Relaxed point defects in Ni3Cu (I4/mmm)

Each is one defect in a periodic cell, named by the atoms that it adds and removes. Nearby atoms may have rearranged, and its site needn't be the most stable one. Unless it was free, the lattice is the bulk crystal's, which may come from another functional.

One Ni vacancy (Cu16Ni47, net moment 30.8 μB), relaxed in r2SCAN:
63
Lattice="0 -7.0138 -6.9664 -7.0138 0 -6.9664 0 7.0138 -6.9664" pbc="T T T"
Ni -5.268 -1.748 -17.415
Ni -5.267 -3.511 -15.664
Ni -5.264 0.007 -15.685
Cu -5.305 -5.26 -13.891
Cu -5.259 -1.747 -13.935
Ni -3.501 0.007 -13.934
Cu -5.261 1.753 -13.936
Cu -5.259 5.254 -13.935
Ni -3.516 -5.26 -12.193
Ni -5.259 -3.506 -12.191
Ni -3.507 -1.753 -12.191
Ni 0 -1.744 -12.189
Ni -5.263 0.002 -12.191
Ni -1.755 -0.001 -12.191
Ni -3.498 1.753 -12.193
Ni -5.263 3.505 -12.191
Ni -5.247 -5.26 -10.464
Cu 0 0.045 -10.492
Ni -1.767 1.753 -10.464
Cu 0 3.462 -10.492
Cu -3.501 -3.505 -10.448
Cu 0 -3.508 -10.447
Ni -5.268 -1.759 -10.448
Ni -1.746 -1.748 -10.448
Cu -3.513 -0.002 -10.448
Ni -5.263 1.753 -10.446
Cu -3.513 3.508 -10.448
Ni -1.746 -7.01 -8.698
Ni -3.498 -5.26 -8.704
Ni 0 -5.26 -8.691
Ni -5.264 -3.514 -8.718
Ni -1.746 -3.511 -8.698
Ni -3.507 -1.753 -8.708
Ni 0 -1.744 -8.712
Ni -5.267 0.004 -8.698
Ni -1.749 0.007 -8.718
Ni -3.516 1.753 -8.704
Ni 0 1.753 -8.725
Ni -1.749 3.5 -8.718
Ni -3.507 5.26 -8.708
Ni 0 5.251 -8.712
Ni -3.501 -3.514 -6.968
Ni 0 -3.493 -6.952
Cu -1.755 -1.747 -6.969
Ni -3.512 0.007 -6.968
Ni 0 0.003 -6.97
Cu -1.753 1.753 -6.969
Ni -3.512 3.5 -6.968
Ni 0 3.504 -6.97
Cu -1.755 5.254 -6.969
Ni 0 7 -6.952
Cu -1.709 -5.26 -6.924
Ni -1.755 -3.506 -5.225
Ni -3.507 -1.753 -5.225
Ni 0 -1.763 -5.223
Ni -5.259 -0.001 -5.225
Ni -1.751 0.002 -5.225
Ni 0 1.753 -5.225
Ni -1.751 3.505 -5.225
Ni -1.746 -1.759 -3.482
Cu -3.501 -0.002 -3.481
Cu 0 0.001 -3.481
Ni -1.751 1.753 -3.48
